Relaxed point defects in CaSrTi2O6 (Pmc21)

Each is one defect in a periodic cell, named by the atoms that it adds and removes. Nearby atoms may have rearranged, and its site needn't be the most stable one. Unless it was free, the lattice is the bulk crystal's, which may come from another functional.

Ti in place of one O atom (Ca8O47Sr8Ti17, charge +5, atomic moments summing to 0.8 μB), loosely relaxed in r2SCAN:
80
Lattice="-7.7118 5.474 -5.4989 -7.7118 5.474 5.4989 7.7118 5.474 -5.4989" pbc="T T T"
O 0.001 9.839 -8.256
Ti -1.893 9.565 -8.218
Ti 1.888 9.566 -8.218
O -2.053 11.161 -7.121
O -1.823 8.324 -6.801
O 1.823 8.321 -6.803
O -5.852 8.449 -6.691
O 0 6.638 -5.687
Ti -2.101 12.352 -5.658
Ti -1.906 6.737 -5.468
Ti 1.904 6.736 -5.469
O -3.838 6.973 -5.452
O 3.839 6.972 -5.452
Ca 0 9.065 -5.497
Sr -3.806 9.543 -5.499
O -7.711 6.76 -5.413
Ti -5.764 6.816 -5.44
Ti 5.762 6.817 -5.439
Ti -5.882 12.323 -5.404
O -3.863 12.558 -5.38
Ca -7.712 15.141 -5.366
Ca -7.713 9.6 -5.212
O -1.649 10.686 -4.584
O -1.945 5.221 -4.325
O 1.946 5.221 -4.324
O -5.729 5.334 -4.308
O 5.733 5.332 -4.31
O -5.682 10.82 -4.302
O -1.683 8.001 -3.983
O 1.684 8.002 -3.984
O -9.332 13.553 -4.03
O -6.09 13.554 -4.032
O -9.497 8.094 -3.947
O -5.927 8.095 -3.949
O -3.835 3.915 -2.891
O 3.836 3.916 -2.892
Ca -7.713 6.796 -2.882
Sr -3.863 6.905 -2.891
Sr 3.859 6.905 -2.89
O 0.001 9.934 -2.865
O -3.786 9.49 -2.822
O -7.712 9.89 -2.84
O 0 4.328 -2.682
Ti -1.891 9.536 -2.68
Ti 1.89 9.535 -2.681
Ti -9.601 9.618 -2.734
Ti -5.826 9.617 -2.736
Sr -11.591 12.349 -2.725
Sr -3.835 12.348 -2.726
Ti -1.966 4.275 -2.613
Ti 1.962 4.274 -2.614
Ca 0 6.848 -2.596
Ca -7.712 12.304 -2.598
Ca -0.002 2.063 -2.015
O -5.658 5.685 -1.619
O -2.15 5.719 -1.572
O 2.15 5.715 -1.571
O -1.958 11.154 -1.563
O -9.803 11.072 -1.537
O -5.619 11.07 -1.535
O 1.674 8.389 -1.251
O -1.858 2.98 -1.188
O -9.392 8.374 -1.205
O -6.033 8.372 -1.205
O -1.672 8.393 -1.249
O 0 6.476 -0.171
Ti -5.609 6.878 -0.159
Sr -11.619 9.649 -0.062
Sr -3.806 9.65 -0.063
Sr -3.907 4.068 -0.001
Ti -1.831 6.849 0.095
O -3.848 7.087 0.121
Ca -7.712 9.502 0.257
O -6.06 5.212 0.918
O -2.029 5.345 1.195
O -9.004 7.636 1.431
O -6.419 7.636 1.432
Ti -7.711 6.045 1.466
O -3.924 4.016 2.678
O -5.753 5.676 3.938

Ti in place of one Sr atom (Ca8O48Sr7Ti17, charge +2), loosely relaxed in r2SCAN:
80
Lattice="-7.7118 5.474 -5.4989 -7.7118 5.474 5.4989 7.7118 5.474 -5.4989" pbc="T T T"
Ti 1.888 9.571 -8.304
Ti -1.927 9.61 -8.178
O 0.012 9.81 -7.937
O -5.518 11.022 -6.956
O -2.177 11.035 -6.966
O -5.69 8.232 -6.772
O -2.013 8.244 -6.767
O 1.909 8.403 -6.75
O 0.017 6.62 -5.837
Ti -5.814 12.25 -5.451
Ti -1.937 12.254 -5.455
Ti -5.918 6.812 -5.414
Ti -1.79 6.811 -5.422
Ti 1.915 6.871 -5.442
Sr -3.86 9.448 -5.432
Ca -7.778 9.532 -5.373
Ca 0.043 9.53 -5.372
O -3.84 12.614 -5.443
Ca -7.746 15.052 -5.404
O 3.855 6.985 -5.339
O -3.86 6.794 -4.652
O -5.997 5.216 -4.37
O -1.715 5.215 -4.373
O 1.856 5.369 -4.222
O 5.859 5.366 -4.229
O -5.536 10.813 -4.209
O -2.161 10.803 -4.216
O -6.212 8.088 -4.053
O -9.315 8.087 -4.036
O -1.503 8.077 -4.049
O 1.603 8.086 -4.039
O -6.112 13.531 -3.99
O -9.313 13.57 -4.035
O -3.846 3.932 -2.981
O 3.86 3.972 -2.952
Ti -1.906 4.086 -2.816
O -7.73 10.012 -2.802
O 0.019 9.999 -2.801
Sr -3.862 12.358 -2.797
Ti 1.907 4.139 -2.666
Ti -3.853 6.854 -2.735
Sr 3.852 6.861 -2.746
O -3.844 8.74 -2.661
Ti -9.653 9.61 -2.691
Ti -5.922 9.585 -2.678
Ti -1.805 9.575 -2.675
Ca -7.749 12.378 -2.668
Ca -7.75 6.824 -2.579
Ca 0.016 6.825 -2.579
O -0.003 4.342 -2.43
O -5.295 5.925 -1.879
O -2.408 5.939 -1.882
O -5.508 11.005 -1.504
O -2.201 11.005 -1.509
O -13.205 11.052 -1.514
O -9.942 11.06 -1.513
O -9.409 8.324 -1.302
O 1.712 8.309 -1.307
O -6.186 8.369 -1.251
O -1.905 2.931 -1.246
O -1.514 8.37 -1.242
O -0.019 1.152 -0.332
O -7.707 6.425 -0.174
O 0.014 6.428 -0.165
Sr -3.858 4.14 -0.093
Ti -5.84 6.897 0.035
Ti -1.912 6.903 0.034
O -3.846 7.172 0.03
Sr -11.579 9.649 -0.049
Sr -3.863 9.668 -0.035
Ti -1.917 1.4 0.057
Ca -7.675 9.569 0.097
O -5.651 5.354 1.127
O -2.051 5.352 1.117
O -9.294 8.055 1.513
O -6.111 8.093 1.461
O -3.852 3.863 2.615
Sr -3.864 6.897 2.636
Ti -5.78 4.133 2.805
Ca -7.678 6.891 2.834

Ti in place of one Ca atom (Ca7O48Sr8Ti17, charge +2), loosely relaxed in r2SCAN:
80
Lattice="-7.7118 5.474 -5.4989 -7.7118 5.474 5.4989 7.7118 5.474 -5.4989" pbc="T T T"
Ti -1.977 9.42 -8.3
O -0.043 10.315 -8.29
O -2.192 11.209 -7.179
O 1.629 8.309 -6.866
O -5.578 10.963 -6.948
O -1.617 8.423 -6.753
O -0.004 6.498 -5.618
O -3.81 7.076 -5.559
Ti 5.795 6.749 -5.48
Ti 1.846 6.815 -5.476
O 3.893 7.09 -5.458
Sr -3.891 9.601 -5.526
Ti -5.849 6.831 -5.441
Ti -1.927 6.818 -5.429
Ti -5.884 12.325 -5.43
O -3.829 12.551 -5.389
Ca -7.72 15.059 -5.414
Ca -7.661 9.558 -5.335
Ca 0.009 9.552 -5.335
O 5.662 5.226 -4.37
O -1.912 10.779 -4.363
O -2.063 5.304 -4.307
O -5.565 5.415 -4.233
O 2.067 5.395 -4.225
O -5.932 8.215 -4.168
O -5.674 10.935 -4.201
O 1.643 8.13 -4.093
O -6.175 13.672 -4.098
O -1.651 8.046 -3.983
O -9.274 13.474 -3.954
O -9.182 7.733 -3.687
O -3.856 3.823 -2.809
O 3.882 3.807 -2.818
O -0.021 4.487 -2.784
Sr -3.92 6.898 -2.826
Sr 3.681 6.872 -2.829
O -3.812 9.442 -2.836
O -7.698 9.892 -2.83
Ti 1.836 4.115 -2.7
Ti -5.774 4.181 -2.708
Ti -9.605 9.594 -2.68
Ti -5.856 9.566 -2.72
Ti -1.918 9.558 -2.697
Ti 1.866 9.594 -2.714
O -0.004 9.845 -2.703
Sr -3.928 12.292 -2.749
Ti -1.915 4.124 -2.637
Ca -0.02 6.889 -2.613
Ca -7.675 12.279 -2.563
Ti -8.425 6.547 -2.335
O -2.172 5.653 -1.563
O -9.777 11.075 -1.572
O -2.072 11.144 -1.567
O -13.301 10.977 -1.469
O -5.618 11.028 -1.473
O 1.689 2.763 -1.393
O -5.472 5.512 -1.448
O 1.769 8.235 -1.36
O -5.86 8.293 -1.351
O -9.413 8.361 -1.196
O -1.754 8.373 -1.21
O -1.687 2.964 -1.127
O -7.757 6.531 -0.517
O 0.023 1.031 -0.159
O -0.016 6.496 -0.201
Sr -11.607 9.606 -0.059
Sr -3.931 9.571 -0.075
Sr -3.927 4.116 -0.028
Ti -5.825 6.848 -0.015
Ti -1.922 6.759 0.015
O -3.861 7.042 0.128
Ti -9.677 6.899 0.178
Ca -7.74 9.582 0.184
O -1.988 5.219 1.143
O -5.814 5.415 1.253
O -6.161 8.123 1.364
O -9.289 8.023 1.583
O -3.823 3.894 2.621
Sr -3.931 6.778 2.72
Ca -7.672 6.806 2.944

One Sr vacancy (Ca20O120Sr19Ti40, charge -2), relaxed in r2SCAN:
199
Lattice="7.7118 -10.9479 5.4989 -7.7118 -10.9479 5.4989 7.7118 -5.474 -10.9978" pbc="T T T"
O 6.076 -8.371 -9.491
O 9.351 -8.386 -9.493
O 7.713 -6.481 -8.337
Ti 5.832 -6.818 -8.182
Ca 7.728 -9.526 -8.039
O 5.613 -10.802 -7.04
O 9.818 -10.813 -7.041
O 5.61 -5.328 -7.039
O 6.064 -13.525 -6.742
O 9.358 -13.529 -6.746
O 6.068 -8.053 -6.739
O 7.712 -15.405 -5.613
O 3.858 -14.832 -5.572
Sr 11.569 -12.309 -5.562
O 7.717 -9.946 -5.623
Sr 3.857 -6.831 -5.57
O 11.57 -14.808 -5.504
Sr 3.857 -12.331 -5.535
Ti 9.605 -9.582 -5.451
O 3.858 -9.327 -5.497
O 3.858 -3.855 -5.497
Ti 1.934 -15.073 -5.367
Ti 5.778 -15.073 -5.367
Ti 9.588 -15.076 -5.441
Ti 13.549 -15.075 -5.44
Ti 1.892 -9.604 -5.433
Ti 5.822 -9.604 -5.433
Ca 7.71 -12.346 -5.286
O 2.017 -16.622 -4.335
O 5.697 -16.622 -4.336
O 9.804 -16.569 -4.29
O 13.335 -16.571 -4.292
O 2.089 -11.09 -4.293
O 5.627 -11.091 -4.294
O 9.809 -11.086 -4.295
O 2.103 -5.619 -4.289
O 5.613 -5.62 -4.29
O 6.076 -19.335 -3.994
O 9.351 -19.318 -3.993
O 1.585 -13.806 -4.02
O 6.13 -13.807 -4.019
O 9.361 -13.843 -3.992
O 1.638 -8.37 -3.994
O 6.078 -8.371 -3.993
O 0.002 -11.952 -2.854
O 7.713 -11.952 -2.854
Sr 3.857 -20.544 -2.817
Sr 11.569 -20.536 -2.814
O 3.857 -18.08 -2.776
O 11.57 -18.043 -2.754
O 7.714 -17.428 -2.838
Sr 11.569 -15.056 -2.82
O 3.857 -12.5 -2.759
Sr 3.857 -9.616 -2.813
O 3.858 -7.11 -2.755
Sr 3.857 -4.108 -2.814
Ti 9.594 -17.766 -2.683
Ti 1.941 -17.698 -2.683
Ti 5.774 -17.698 -2.682
Ti 1.934 -12.359 -2.689
Ti 5.779 -12.36 -2.69
Ti 9.588 -12.293 -2.694
Ti 1.892 -6.825 -2.69
Ti 5.821 -6.825 -2.69
Ca 7.698 -20.475 -2.54
Ca 0.028 -15.024 -2.535
Ca 7.687 -15.024 -2.536
Ca 0.014 -9.574 -2.543
Ca 7.7 -9.574 -2.544
O 5.61 -21.76 -1.543
O 9.815 -21.751 -1.54
O 2.082 -16.293 -1.508
O 5.633 -16.292 -1.508
O 9.817 -16.277 -1.539
O 2.088 -10.815 -1.54
O 5.628 -10.814 -1.541
O 2.105 -5.339 -1.544
O 6.069 -24.476 -1.246
O 9.363 -24.474 -1.244
O 1.659 -19.005 -1.249
O 6.056 -19.004 -1.249
O 9.359 -19.002 -1.241
O -1.644 -13.527 -1.241
O 1.618 -13.515 -1.216
O 6.097 -13.514 -1.215
O 9.359 -13.528 -1.242
O 1.641 -8.061 -1.245
O 6.075 -8.06 -1.244
O 1.638 -2.584 -1.245
O 7.715 -26.353 -0.115
O 7.711 -20.894 -0.124
Sr 3.857 -17.751 -0.09
O -0.001 -15.415 -0.105
O 7.716 -15.415 -0.106
Sr 3.857 -12.325 -0.086
O -0.001 -9.952 -0.106
O 7.717 -9.951 -0.107
Sr 3.857 -6.834 -0.073
O 0.002 -4.486 -0.12
Ti 5.82 -20.53 0.049
O 3.858 -20.264 0.003
Ti 1.929 -15.068 0.03
Ti 5.787 -15.068 0.031
O 3.858 -9.328 -0.007
Ti -1.881 -15.067 0.064
Ti 9.596 -15.067 0.064
O 3.857 -14.801 0.119
Ti -1.892 -9.596 0.06
Ti 1.893 -9.616 0.051
Ti 5.82 -9.616 0.051
Ti 1.889 -4.111 0.073
Ca 7.715 -23.294 0.213
Ca 0.018 -17.805 0.188
Ca 7.697 -17.806 0.189
Ca 0 -12.351 0.207
Ca 7.715 -12.351 0.207
Ca 0.003 -6.876 0.208
Ca 0.014 -1.38 0.221
O 5.619 -22.035 1.203
O 2.089 -16.57 1.211
O 5.626 -16.571 1.21
O -2.103 -11.09 1.207
O 2.111 -11.101 1.205
O 5.606 -11.102 1.203
O -2.097 -5.617 1.207
O 2.101 -5.627 1.202
O 6.067 -24.792 1.508
O 1.636 -19.32 1.509
O 6.08 -19.321 1.51
O -1.644 -13.84 1.51
O 1.631 -13.844 1.514
O 6.084 -13.845 1.514
O 9.36 -13.84 1.509
O -1.639 -8.367 1.506
O 1.64 -8.378 1.506
O 6.076 -8.379 1.507
O 0 -17.422 2.636
O 7.715 -17.422 2.636
O 0.002 -11.943 2.628
O 7.713 -11.943 2.628
O 0.002 -6.468 2.636
O 3.858 -23.509 2.746
Sr 3.857 -20.548 2.673
O 3.858 -18.049 2.747
Sr 3.858 -15.068 2.694
Sr -3.855 -9.59 2.702
Sr 3.857 -9.602 2.682
O -3.854 -7.091 2.747
O 3.858 -7.103 2.742
Ti 5.838 -23.241 2.806
Ti 1.891 -17.77 2.801
Ti 5.823 -17.77 2.802
O -3.854 -12.562 2.76
O 3.858 -12.574 2.756
Ti -5.819 -12.284 2.824
Ti -1.892 -12.284 2.824
Ti 1.888 -12.311 2.802
Ti 5.825 -12.311 2.803
Ti -1.891 -6.828 2.826
Ti 1.891 -6.828 2.805
Ca 0.002 -15.028 2.945
Ca 7.713 -15.028 2.946
Ca -0.017 -9.554 2.981
O 2.101 -21.75 3.96
O 5.615 -21.749 3.959
O -2.101 -16.287 3.954
O 2.102 -16.286 3.961
O 5.615 -16.285 3.96
O -5.629 -10.804 3.956
O -2.079 -10.803 3.955
O 2.094 -10.812 3.957
O 5.622 -10.811 3.956
O 1.64 -19.004 4.255
O 6.076 -19.003 4.256
O -1.634 -13.531 4.255
O 1.639 -13.532 4.257
O 6.077 -13.531 4.258
Sr 3.857 -23.257 5.423
Sr 3.857 -17.777 5.431
O 0.002 -15.433 5.378
Sr 3.857 -12.298 5.431
O 3.858 -20.27 5.497
O -3.854 -14.797 5.495
O 3.858 -14.799 5.498
Sr -3.855 -12.286 5.461
Ti 1.893 -20.544 5.559
Ti -1.887 -15.059 5.572
Ti 1.887 -15.073 5.563
Ti 5.826 -15.073 5.564
Ca 0 -17.824 5.707
Ca -0.012 -12.328 5.72
O 2.107 -22.037 6.707
O -2.097 -16.576 6.7
O 2.101 -16.564 6.708
O 1.643 -19.314 7.004
O 0.001 -17.416 8.135
Ti -1.89 -17.777 8.303
Ti 1.892 -17.776 8.324
Ca 0.019 -20.502 8.48
